Relaxed structures: Fm-3m Ca(110) on F-43m YPtSb(110)

4 cells of Ca(110) on 3 of YPtSb(110), with [1-10] along [1-1-2]; the film is strained by +2.4% and +2.4% in the plane and −0.8% along its normal. The learned potential PET-MAD placed the film on the substrate, for up to three pairs of terminations. DFT then relaxed up to 6 Å on each side of the interface, with the rest of the substrate held and the rest of the film rigid, and the same atoms of each slab alone.

The strained slab of Fm-3m Ca(110) alone (Ca24), relaxed in r2SCAN+rVV10:
24
Lattice="4.6425 6.5655 0 -9.285 6.5655 0 0 0 23.04" pbc="T T F"
Ca 0.996 2.715 6.791
Ca -3.645 5.996 6.791
Ca 3.313 5.998 6.788
Ca -1.322 9.278 6.782
Ca -2.493 2.71 8.617
Ca -7.136 5.992 8.614
Ca -0.172 5.992 8.617
Ca -4.812 9.274 8.613
Ca 0.984 2.706 10.532
Ca -3.662 5.988 10.534
Ca 3.304 5.988 10.532
Ca -1.339 9.271 10.53
Ca -2.503 2.704 12.486
Ca -7.145 5.987 12.486
Ca -0.182 5.987 12.486
Ca -4.824 9.269 12.486
Ca 0.978 2.697 14.414
Ca -3.665 5.98 14.414
Ca 3.299 5.98 14.414
Ca -1.343 9.263 14.414
Ca -2.503 2.696 16.258
Ca -7.146 5.979 16.258
Ca -0.182 5.979 16.258
Ca -4.824 9.261 16.258
